Relaxed structures from a DFT study of SiCl3OCH(CH2N(CH3)2)(CH3) adsorbed on Ni-terminated δ-Ni2Si(100) (axes b < a < c)

They can include metastable forms and reference structures, such as a clean host or a free molecule. Learned potentials proposed many of the starting structures, and made any amorphous part.

A slab (C5Cl3H12NNi72OSi37), relaxed in rev-vdW-DF2 with the first 48 atoms held:
131
Lattice="13.1821 0 0 -5.6624 11.904 0 0 0 25" pbc="T T F"
Ni -0.02 1.707 6
Ni 10.021 3.691 6
Ni 6.881 5.675 6
Ni 3.74 7.659 6
Ni 0.599 9.643 6
Ni -2.542 11.627 6
Ni 4.464 1.849 6.646
Ni 1.323 3.833 6.646
Ni -1.818 5.817 6.646
Ni 8.223 7.801 6.646
Ni 5.083 9.785 6.646
Ni 1.942 11.769 6.646
Si 8.826 1.8 6.872
Si 5.686 3.784 6.872
Si 2.545 5.768 6.872
Si -0.596 7.752 6.872
Si -3.737 9.736 6.872
Si 6.305 11.72 6.872
Si 2.235 1.8 7.232
Si -0.905 3.784 7.232
Si 9.136 5.768 7.232
Si 5.995 7.752 7.232
Si 2.854 9.736 7.232
Si -0.286 11.72 7.232
Ni 11.055 1.849 7.459
Ni 7.914 3.833 7.459
Ni 4.773 5.817 7.459
Ni 1.632 7.801 7.459
Ni -1.508 9.785 7.459
Ni -4.649 11.769 7.459
Ni 6.571 1.707 8.104
Ni 3.43 3.691 8.104
Ni 0.289 5.675 8.104
Ni -2.851 7.659 8.104
Ni 7.19 9.643 8.104
Ni 4.049 11.627 8.104
Ni 3.47 0.277 8.508
Ni 0.33 2.261 8.508
Ni 10.371 4.245 8.508
Ni 7.23 6.229 8.508
Ni 4.09 8.213 8.508
Ni 0.949 10.197 8.508
Ni 12.169 0.135 9.154
Ni 9.028 2.119 9.154
Ni 5.887 4.103 9.154
Ni 2.747 6.087 9.154
Ni -0.394 8.071 9.154
Ni -3.535 10.055 9.154
Si 7.8 0.194 9.349
Si 8.429 8.113 9.301
Si 5.281 10.103 9.293
Si 4.668 2.173 9.363
Si 1.525 4.157 9.362
Si -1.608 6.135 9.361
Si 1.19 0.149 9.779
Si 11.225 2.126 9.787
Si 8.093 4.107 9.792
Si 4.948 6.093 9.793
Si 1.805 8.079 9.792
Si -1.329 10.063 9.781
Ni 5.557 0.107 9.929
Ni 2.42 2.094 9.924
Ni -0.723 4.074 9.932
Ni 9.323 6.052 9.906
Ni 6.18 8.037 9.877
Ni 3.036 10.031 9.887
Ni 6.893 2.223 10.537
Ni 3.755 4.207 10.539
Ni 0.613 6.192 10.541
Ni 10.015 0.222 10.591
Ni -2.524 8.153 10.572
Ni 7.503 10.143 10.566
Ni 0.015 1.77 11.031
Ni 10.06 3.747 11.039
Ni 3.761 7.702 11.05
Ni 0.639 9.703 11.033
Ni -2.51 11.685 11.034
Ni 6.909 5.702 11.05
Ni 8.2 7.766 11.519
Ni 5.076 9.745 11.506
Ni 4.456 1.833 11.594
Ni 1.311 3.823 11.594
Ni -1.846 5.81 11.602
Ni 1.947 11.75 11.583
Si -3.784 9.674 12.09
Si 6.255 11.633 12.145
Si 2.231 1.8 12.247
Ni 11.046 1.827 12.204
Ni 7.91 3.781 12.222
Ni 4.749 5.782 12.22
Si 9.115 5.754 12.227
Si 5.995 7.723 12.18
Ni 1.598 7.776 12.224
Si 2.845 9.721 12.182
Ni -1.514 9.764 12.191
Ni -4.669 11.761 12.205
Si 8.793 1.69 12.334
Si 5.646 3.708 12.33
Si -0.918 3.779 12.263
Si 2.492 5.697 12.338
Si -0.664 7.672 12.331
Si -0.284 11.708 12.258
Ni 6.554 1.663 12.906
Ni 3.408 3.654 12.917
Ni 0.258 5.639 12.916
Ni 7.184 9.596 12.94
Ni -2.927 7.66 12.962
Ni 4.08 11.538 13.003
H 4.747 9.199 14.167
N 4.345 11.114 15.014
H 5.823 7.199 15.133
O 7.163 9.585 15.119
H 6.326 11.888 15.119
C 4.693 9.649 15.169
H 2.268 10.733 15.249
Cl -3.398 7.912 15.278
Cl -3.507 11.3 15.327
H 10.69 1.161 15.404
H 8.423 0.519 15.522
C 11.015 0.131 15.599
H 3.853 9.161 15.687
C 3.044 11.375 15.686
Si -4.506 9.6 15.785
C 5.942 9.218 15.914
C 5.924 7.71 16.103
H 6.845 7.361 16.59
H 5.074 7.419 16.738
H 5.442 11.889 16.693
H 3.122 11.181 16.773
H 6.05 9.735 16.878
Cl 8.519 9.516 17.835

A slab (C5Cl3H12NNi72OSi37), relaxed in rev-vdW-DF2 with the first 48 atoms held:
131
Lattice="13.1821 0 0 -5.6624 11.904 0 0 0 25" pbc="T T F"
Ni -0.02 1.707 6
Ni 10.021 3.691 6
Ni 6.881 5.675 6
Ni 3.74 7.659 6
Ni 0.599 9.643 6
Ni -2.542 11.627 6
Ni 4.464 1.849 6.646
Ni 1.323 3.833 6.646
Ni -1.818 5.817 6.646
Ni 8.223 7.801 6.646
Ni 5.083 9.785 6.646
Ni 1.942 11.769 6.646
Si 8.826 1.8 6.872
Si 5.686 3.784 6.872
Si 2.545 5.768 6.872
Si -0.596 7.752 6.872
Si -3.737 9.736 6.872
Si 6.305 11.72 6.872
Si 2.235 1.8 7.232
Si -0.905 3.784 7.232
Si 9.136 5.768 7.232
Si 5.995 7.752 7.232
Si 2.854 9.736 7.232
Si -0.286 11.72 7.232
Ni 11.055 1.849 7.459
Ni 7.914 3.833 7.459
Ni 4.773 5.817 7.459
Ni 1.632 7.801 7.459
Ni -1.508 9.785 7.459
Ni -4.649 11.769 7.459
Ni 6.571 1.707 8.104
Ni 3.43 3.691 8.104
Ni 0.289 5.675 8.104
Ni -2.851 7.659 8.104
Ni 7.19 9.643 8.104
Ni 4.049 11.627 8.104
Ni 3.47 0.277 8.508
Ni 0.33 2.261 8.508
Ni 10.371 4.245 8.508
Ni 7.23 6.229 8.508
Ni 4.09 8.213 8.508
Ni 0.949 10.197 8.508
Ni 12.169 0.135 9.154
Ni 9.028 2.119 9.154
Ni 5.887 4.103 9.154
Ni 2.747 6.087 9.154
Ni -0.394 8.071 9.154
Ni -3.535 10.055 9.154
Si 7.806 0.194 9.347
Si 1.526 4.149 9.344
Si -1.62 6.135 9.34
Si 8.428 8.121 9.349
Si 5.292 10.109 9.338
Si 4.665 2.172 9.353
Si 1.187 0.145 9.793
Si 11.225 2.117 9.8
Si 8.092 4.109 9.792
Si 4.957 6.095 9.782
Si 1.809 8.079 9.78
Si -1.335 10.074 9.778
Ni 5.558 0.11 9.915
Ni 2.417 2.088 9.926
Ni -0.725 4.068 9.915
Ni 9.317 6.054 9.925
Ni 6.183 8.042 9.908
Ni 3.042 10.033 9.886
Ni 6.891 2.223 10.537
Ni 3.757 4.204 10.529
Ni -2.531 8.176 10.523
Ni 7.519 10.153 10.537
Ni 10.029 0.228 10.598
Ni 0.604 6.17 10.586
Ni 0.008 1.76 11.046
Ni 10.054 3.729 11.046
Ni 6.915 5.715 11.046
Ni 3.781 7.708 11.03
Ni 0.626 9.703 11.026
Ni -2.517 11.678 11.046
Ni 4.443 1.829 11.582
Ni 1.293 3.82 11.579
Ni -1.828 5.771 11.57
Ni 8.214 7.771 11.578
Ni 5.079 9.767 11.563
Ni 1.929 11.748 11.574
Ni 11.041 1.821 12.239
Si -0.898 3.789 12.248
Ni 7.899 3.785 12.215
Si 2.491 5.697 12.203
Ni 4.754 5.782 12.206
Si -0.65 7.666 12.151
Si 5.989 7.73 12.221
Ni 1.624 7.794 12.191
Si 2.856 9.719 12.174
Ni -1.532 9.752 12.2
Ni -4.68 11.735 12.215
Si -0.302 11.706 12.235
Si 8.782 1.699 12.337
Si 2.212 1.786 12.258
Si 5.637 3.701 12.314
Si 9.129 5.738 12.259
Si -3.79 9.652 12.313
Si 6.24 11.635 12.335
Ni 6.539 1.657 12.902
Ni 3.394 3.656 12.882
Ni -2.865 7.604 12.875
Ni 7.162 9.59 12.901
Ni 0.293 5.709 13.039
Ni 4.005 11.542 13
H 1.263 8.334 14.356
H -0.811 9.677 14.745
N 0.373 5.861 15.115
H 2.473 6.182 15.233
H -0.326 3.867 15.292
H 1.959 4.476 15.272
H -1.61 5.111 15.27
H -1.046 7.387 15.264
H 0.61 10.573 15.33
C 0.826 8.415 15.377
Cl 4.771 8.003 15.466
C -0.007 9.68 15.5
Cl 3.456 11.069 15.45
C -0.605 4.869 15.641
C 1.718 5.49 15.621
C -0.04 7.19 15.668
O 1.913 8.484 16.345
Si 3.368 9.183 16.357
H -0.46 9.744 16.501
H -0.606 4.884 16.747
H 1.732 5.514 16.727
H -0.126 7.099 16.769
Cl 3.854 9.46 18.316

A slab (C5Cl3H12NNi72OSi37), relaxed in rev-vdW-DF2 with the first 48 atoms held:
131
Lattice="13.1821 0 0 -5.6624 11.904 0 0 0 25" pbc="T T F"
Ni -0.02 1.707 6
Ni 10.021 3.691 6
Ni 6.881 5.675 6
Ni 3.74 7.659 6
Ni 0.599 9.643 6
Ni -2.542 11.627 6
Ni 4.464 1.849 6.646
Ni 1.323 3.833 6.646
Ni -1.818 5.817 6.646
Ni 8.223 7.801 6.646
Ni 5.083 9.785 6.646
Ni 1.942 11.769 6.646
Si 8.826 1.8 6.872
Si 5.686 3.784 6.872
Si 2.545 5.768 6.872
Si -0.596 7.752 6.872
Si -3.737 9.736 6.872
Si 6.305 11.72 6.872
Si 2.235 1.8 7.232
Si -0.905 3.784 7.232
Si 9.136 5.768 7.232
Si 5.995 7.752 7.232
Si 2.854 9.736 7.232
Si -0.286 11.72 7.232
Ni 11.055 1.849 7.459
Ni 7.914 3.833 7.459
Ni 4.773 5.817 7.459
Ni 1.632 7.801 7.459
Ni -1.508 9.785 7.459
Ni -4.649 11.769 7.459
Ni 6.571 1.707 8.104
Ni 3.43 3.691 8.104
Ni 0.289 5.675 8.104
Ni -2.851 7.659 8.104
Ni 7.19 9.643 8.104
Ni 4.049 11.627 8.104
Ni 3.47 0.277 8.508
Ni 0.33 2.261 8.508
Ni 10.371 4.245 8.508
Ni 7.23 6.229 8.508
Ni 4.09 8.213 8.508
Ni 0.949 10.197 8.508
Ni 12.169 0.135 9.154
Ni 9.028 2.119 9.154
Ni 5.887 4.103 9.154
Ni 2.747 6.087 9.154
Ni -0.394 8.071 9.154
Ni -3.535 10.055 9.154
Si -1.614 6.133 9.32
Si 8.429 8.122 9.35
Si 5.279 10.104 9.306
Si 7.8 0.191 9.353
Si 4.667 2.171 9.362
Si 1.531 4.151 9.355
Si 1.19 0.138 9.787
Si 11.23 2.137 9.781
Si 8.088 4.111 9.791
Si 4.95 6.094 9.79
Si 1.813 8.083 9.784
Si -1.338 10.065 9.785
Ni 5.557 0.105 9.929
Ni 2.418 2.087 9.93
Ni -0.716 4.07 9.918
Ni 9.319 6.058 9.903
Ni 6.182 8.042 9.898
Ni 3.03 10.03 9.907
Ni 10.025 0.245 10.531
Ni 6.895 2.222 10.54
Ni 3.758 4.207 10.542
Ni 0.625 6.186 10.527
Ni -2.54 8.16 10.575
Ni 7.515 10.13 10.597
Ni 0.01 1.755 11.038
Ni 10.048 3.744 11.045
Ni 6.916 5.728 11.044
Ni 3.774 7.706 11.041
Ni 0.622 9.687 11.044
Ni -2.506 11.689 11.03
Ni -1.835 5.784 11.538
Ni 5.061 9.756 11.519
Ni 4.451 1.829 11.593
Ni 1.313 3.811 11.588
Ni 8.203 7.786 11.596
Ni 1.926 11.749 11.586
Si 6.272 11.659 12.104
Ni 11.027 1.825 12.206
Si -0.916 3.768 12.248
Ni 7.894 3.798 12.216
Ni 4.758 5.792 12.216
Si 9.121 5.755 12.217
Si -0.633 7.69 12.151
Ni 1.625 7.763 12.212
Si 5.989 7.755 12.207
Si 2.84 9.715 12.229
Ni -1.548 9.769 12.206
Ni -4.647 11.747 12.216
Si 8.769 1.715 12.331
Si 2.228 1.791 12.265
Si 5.637 3.708 12.321
Si 2.499 5.681 12.325
Si -3.817 9.643 12.275
Si -0.296 11.702 12.259
Ni 6.54 1.664 12.915
Ni 3.408 3.649 12.918
Ni 0.252 5.645 12.875
Ni 4.042 11.569 12.873
Ni -2.852 7.596 12.958
Ni 7.102 9.661 13.03
H 4.618 10.464 14.698
H -3.975 9.149 14.83
H 5.805 11.786 15.03
H 5.202 8.243 15.067
N 6.609 9.816 15.065
Cl -2.075 7.049 15.183
H 6.884 7.715 15.304
C 5.495 10.769 15.303
H -5.203 11.335 15.47
C 6.154 8.488 15.558
H -2.806 11.191 15.574
C -4.148 9.528 15.854
C 7.752 10.336 15.872
Cl 8.302 5.479 16.025
H -2.049 9.774 16.334
C -2.967 10.376 16.296
H 5.2 10.754 16.369
Si 9.597 6.94 16.611
O 8.884 8.384 16.75
H 6.008 8.512 16.654
H 7.428 10.45 16.927
H -3.147 10.808 17.293
Cl -2.758 6.418 18.397

A slab (C5Cl3H12NNi72OSi37), relaxed in rev-vdW-DF2 with the first 48 atoms held:
131
Lattice="13.1821 0 0 -5.6624 11.904 0 0 0 25" pbc="T T F"
Ni -0.02 1.707 6
Ni 10.021 3.691 6
Ni 6.881 5.675 6
Ni 3.74 7.659 6
Ni 0.599 9.643 6
Ni -2.542 11.627 6
Ni 4.464 1.849 6.646
Ni 1.323 3.833 6.646
Ni -1.818 5.817 6.646
Ni 8.223 7.801 6.646
Ni 5.083 9.785 6.646
Ni 1.942 11.769 6.646
Si 8.826 1.8 6.872
Si 5.686 3.784 6.872
Si 2.545 5.768 6.872
Si -0.596 7.752 6.872
Si -3.737 9.736 6.872
Si 6.305 11.72 6.872
Si 2.235 1.8 7.232
Si -0.905 3.784 7.232
Si 9.136 5.768 7.232
Si 5.995 7.752 7.232
Si 2.854 9.736 7.232
Si -0.286 11.72 7.232
Ni 11.055 1.849 7.459
Ni 7.914 3.833 7.459
Ni 4.773 5.817 7.459
Ni 1.632 7.801 7.459
Ni -1.508 9.785 7.459
Ni -4.649 11.769 7.459
Ni 6.571 1.707 8.104
Ni 3.43 3.691 8.104
Ni 0.289 5.675 8.104
Ni -2.851 7.659 8.104
Ni 7.19 9.643 8.104
Ni 4.049 11.627 8.104
Ni 3.47 0.277 8.508
Ni 0.33 2.261 8.508
Ni 10.371 4.245 8.508
Ni 7.23 6.229 8.508
Ni 4.09 8.213 8.508
Ni 0.949 10.197 8.508
Ni 12.169 0.135 9.154
Ni 9.028 2.119 9.154
Ni 5.887 4.103 9.154
Ni 2.747 6.087 9.154
Ni -0.394 8.071 9.154
Ni -3.535 10.055 9.154
Si -1.616 6.129 9.296
Si 8.418 8.121 9.307
Si 7.809 0.188 9.365
Si 4.667 2.171 9.363
Si 1.532 4.149 9.355
Si 5.281 10.112 9.363
Si 1.186 0.146 9.786
Si 11.233 2.124 9.791
Si 8.088 4.109 9.791
Si 4.947 6.097 9.789
Si 1.815 8.08 9.776
Si -1.329 10.074 9.773
Ni 5.562 0.109 9.931
Ni 2.42 2.089 9.931
Ni -0.72 4.07 9.904
Ni 9.316 6.056 9.878
Ni 6.176 8.045 9.905
Ni 3.039 10.028 9.934
Ni 10.04 0.24 10.543
Ni 6.896 2.222 10.538
Ni 3.755 4.205 10.535
Ni 0.617 6.158 10.58
Ni -2.543 8.165 10.559
Ni 7.5 10.151 10.577
Ni 0.018 1.766 11.039
Ni 10.051 3.725 11.049
Ni 6.902 5.719 11.046
Ni 3.784 7.722 11.032
Ni 0.639 9.708 11.027
Ni -2.506 11.689 11.033
Ni -1.85 5.786 11.513
Ni 8.215 7.766 11.53
Ni 4.453 1.838 11.596
Ni 1.288 3.828 11.596
Ni 5.09 9.76 11.602
Ni 1.938 11.758 11.598
Si -0.644 7.691 12.037
Si -3.767 9.666 12.127
Ni 11.052 1.81 12.223
Si -0.924 3.785 12.222
Ni 7.894 3.801 12.213
Ni 4.732 5.793 12.216
Si 9.132 5.755 12.184
Si 5.997 7.726 12.22
Ni 1.627 7.788 12.178
Ni -1.511 9.778 12.202
Ni -4.661 11.752 12.206
Si 8.789 1.727 12.329
Si 2.223 1.799 12.262
Si 5.635 3.718 12.324
Si 2.46 5.691 12.293
Si 2.858 9.729 12.266
Si 6.265 11.623 12.338
Si -0.285 11.72 12.263
Ni 6.551 1.678 12.916
Ni 3.396 3.661 12.902
Ni -2.859 7.632 12.933
Ni 4.032 11.588 12.916
Ni 0.188 5.704 12.998
Ni 7.222 9.57 12.966
H -0.095 8.035 14.487
H -2.145 5.286 15.002
N -0.135 5.979 15.044
H -1.563 9.899 15.034
O -2.894 7.579 15.095
Cl 7.694 5.979 15.231
Cl 7.712 9.342 15.27
H -0.916 4.051 15.352
H 1.379 4.54 15.398
H 1.949 6.228 15.371
C -0.372 7.438 15.367
C -1.213 5.09 15.543
C 1.136 5.567 15.698
Si 8.764 7.614 15.749
C -1.701 7.937 15.927
C -1.64 9.452 16.04
H 0.338 7.721 16.166
H -2.537 9.85 16.534
H -1.367 5.218 16.631
H -0.763 9.761 16.627
H 1.037 5.619 16.801
H -1.889 7.476 16.905
Cl 8.893 7.651 17.804
